Relaxed structures: Fd-3m LaRh2(111) on Fm-3m Li2O(111)

1 cell of LaRh2(111) on 3 of Li2O(111), with [1-10] along [1-21]; the film is strained by +3.6% and +3.6% in the plane and −3.2% along its normal. The learned potential PET-MAD placed the film on the substrate, for up to three pairs of terminations. DFT then relaxed up to 6 Å on each side of the interface, with the rest of the substrate held and the rest of the film rigid, and the same atoms of each slab alone.

The interface (6 La, 42 Li, 21 O and 12 Rh atoms), relaxed in r2SCAN+rVV10:
81
Lattice="0 5.5906 0 -4.8416 -2.7953 0 0 0 44.8" pbc="T T F"
Li -4.84 -0.934 7.265
Li -3.226 1.861 7.265
Li -1.612 4.657 7.265
O -3.225 -0.001 7.892
O -4.839 2.794 7.892
O -1.611 2.794 7.892
Li -4.837 0.932 8.55
Li -1.61 0.932 8.55
Li -3.223 3.727 8.55
Li -3.227 -0.002 9.862
Li -1.614 2.793 9.862
Li 0 5.588 9.862
O -4.837 0.931 10.519
O -1.609 0.931 10.519
O -3.223 3.726 10.519
Li -4.84 -0.934 11.166
Li -3.227 1.862 11.166
Li -1.613 4.657 11.166
Li -3.228 -1.864 12.471
Li -1.614 0.932 12.471
Li 0 3.727 12.471
O -1.614 -0.932 13.13
O -3.228 1.863 13.13
O 0 1.864 13.13
Li -3.228 0 13.789
Li 0 0 13.789
Li -1.614 2.795 13.789
Li -1.614 -0.932 15.107
Li -3.228 1.863 15.107
Li 0 1.864 15.107
O -3.228 0 15.766
O 0 0 15.766
O -1.614 2.795 15.766
Li -3.228 -1.864 16.424
Li -1.614 0.932 16.424
Li 0 3.727 16.424
Li -3.228 0 17.742
Li 0 0 17.742
Li -1.614 2.795 17.742
O -3.228 -1.863 18.401
O -1.614 0.932 18.401
O 0 3.727 18.401
Li -1.614 -0.932 19.06
Li -3.228 1.863 19.06
Li 0 1.864 19.06
Li -1.614 0.932 20.326
Li -3.229 -1.864 20.366
Li -0.002 3.728 20.361
O -1.617 -0.902 21.034
O -0.026 1.847 21.035
O -3.202 1.851 21.035
Li -3.28 -0.02 21.663
Li -4.801 2.762 21.665
Li -1.608 2.85 21.664
Li -1.618 0.937 22.812
Li -4.66 -0.847 23.185
Li -3.395 1.982 23.19
Li -1.637 4.461 23.18
O -3.11 0.08 23.604
O -0.133 0.065 23.605
O -1.606 2.656 23.606
Li -0.011 3.723 24.793
Li -3.227 -1.86 24.923
La -1.615 0.925 25.599
Rh -4.079 -0.43 27.132
Rh -4.046 2.315 27.134
Rh -1.599 3.758 27.141
La -1.639 0.968 28.807
Rh -3.252 -1.836 29.192
La -0.026 3.761 29.747
Rh -2.443 -0.427 31.332
Rh -0.022 0.971 31.336
Rh -2.437 2.371 31.335
La -0.026 3.763 33.006
Rh -1.64 0.963 33.469
La -3.255 -1.828 33.963
Rh -0.841 -0.398 35.617
Rh -3.22 0.961 35.615
Rh -0.847 2.335 35.618
La -3.254 -1.825 37.303
Rh -0.025 3.76 37.585

The strained slab of Fd-3m LaRh2(111) alone (6 La and 12 Rh atoms), relaxed in r2SCAN+rVV10:
18
Lattice="0 5.5906 0 -4.8416 -2.7953 0 0 0 25.6" pbc="T T F"
La -2.2 0.13 6.805
Rh -1.718 3.626 8.236
Rh -4.22 -0.522 8.254
Rh -4.172 2.254 8.342
La -1.675 0.973 9.944
Rh -3.302 -1.854 10.363
La -0.05 3.774 10.912
Rh -2.456 -0.435 12.495
Rh -0.036 0.963 12.499
Rh -2.451 2.363 12.498
La -0.039 3.755 14.169
Rh -1.654 0.955 14.632
La -3.268 -1.835 15.126
Rh -0.855 -0.406 16.779
Rh -3.234 0.953 16.778
Rh -0.86 2.327 16.781
La -3.268 -1.833 18.465
Rh -0.039 3.752 18.748

The interface (6 La, 42 Li, 21 O and 12 Rh atoms), relaxed in r2SCAN+rVV10:
81
Lattice="0 5.5906 0 -4.8416 -2.7953 0 0 0 44.8" pbc="T T F"
Li -4.84 -0.934 7.11
Li -3.226 1.861 7.11
Li -1.612 4.657 7.11
O -3.225 -0.001 7.737
O -4.839 2.794 7.737
O -1.611 2.794 7.737
Li -4.837 0.932 8.396
Li -1.61 0.932 8.396
Li -3.223 3.727 8.396
Li -3.227 -0.002 9.708
Li -1.614 2.793 9.708
Li 0 5.588 9.708
O -4.837 0.931 10.365
O -1.609 0.931 10.365
O -3.223 3.726 10.365
Li -4.84 -0.934 11.012
Li -3.227 1.862 11.012
Li -1.613 4.657 11.012
Li -3.228 -1.864 12.317
Li -1.614 0.932 12.317
Li 0 3.727 12.317
O -1.614 -0.932 12.976
O -3.228 1.863 12.976
O 0 1.864 12.976
Li -3.228 0 13.635
Li 0 0 13.635
Li -1.614 2.795 13.635
Li -1.614 -0.932 14.953
Li -3.228 1.863 14.953
Li 0 1.864 14.953
O -3.228 0 15.611
O 0 0 15.611
O -1.614 2.795 15.611
Li -3.228 -1.864 16.27
Li -1.614 0.932 16.27
Li 0 3.727 16.27
Li -3.228 0 17.588
Li 0 0 17.588
Li -1.614 2.795 17.588
O -3.228 -1.863 18.247
O -1.614 0.932 18.247
O 0 3.727 18.247
Li -1.614 -0.932 18.906
Li -3.228 1.863 18.906
Li 0 1.864 18.906
Li -1.607 0.936 20.218
Li -3.227 3.718 20.218
Li -0.007 3.73 20.219
O -4.832 -0.913 20.878
O -1.635 -0.934 20.877
O -3.216 1.844 20.878
Li -4.841 -2.795 21.523
Li -3.228 -0.002 21.494
Li -1.614 2.793 21.54
Li -4.813 -0.89 22.88
Li -1.659 -0.929 22.875
Li -3.211 1.814 22.879
O 0 5.59 23.376
O -1.614 2.795 23.51
O -3.227 -0.004 23.702
Li -1.425 0.91 24.183
Li -3.335 3.57 24.177
Li -0.083 3.906 24.198
Rh -1.623 2.782 25.788
La -3.229 -0.02 26.328
Rh -0.801 1.398 27.875
Rh -3.219 2.822 27.88
Rh -0.784 4.195 27.868
La -3.213 0.014 29.552
Rh -4.838 2.792 29.987
La -1.602 2.801 30.491
Rh -4.024 -1.389 32.128
Rh -1.604 0.009 32.132
Rh -4.019 1.409 32.131
La -1.61 2.803 33.779
Rh -3.221 0.005 34.32
La -4.838 -2.787 34.586
Rh -2.385 1.425 36.365
Rh -0.013 2.803 36.37
Rh -2.394 4.176 36.367
La -4.819 -2.78 37.72

The strained slab of Fd-3m LaRh2(111) alone (6 La and 12 Rh atoms), relaxed in r2SCAN+rVV10:
18
Lattice="0 5.5906 0 -4.8416 -2.7953 0 0 0 25.6" pbc="T T F"
Rh -1.734 2.982 6.845
La -2.974 -0.541 7.064
Rh -0.745 1.305 8.818
Rh -3.207 2.643 8.959
Rh -0.723 4.111 8.952
La -3.21 -0.025 10.465
Rh -0.011 0.003 11.006
La -1.601 2.778 11.5
Rh -4.029 -1.399 13.138
Rh -1.609 -0.002 13.142
Rh -4.024 1.398 13.141
La -1.615 2.792 14.789
Rh -3.225 -0.006 15.33
La -0.001 5.588 15.596
Rh -2.39 1.414 17.375
Rh -0.018 2.792 17.38
Rh -2.398 4.165 17.377
La -4.823 2.8 18.73
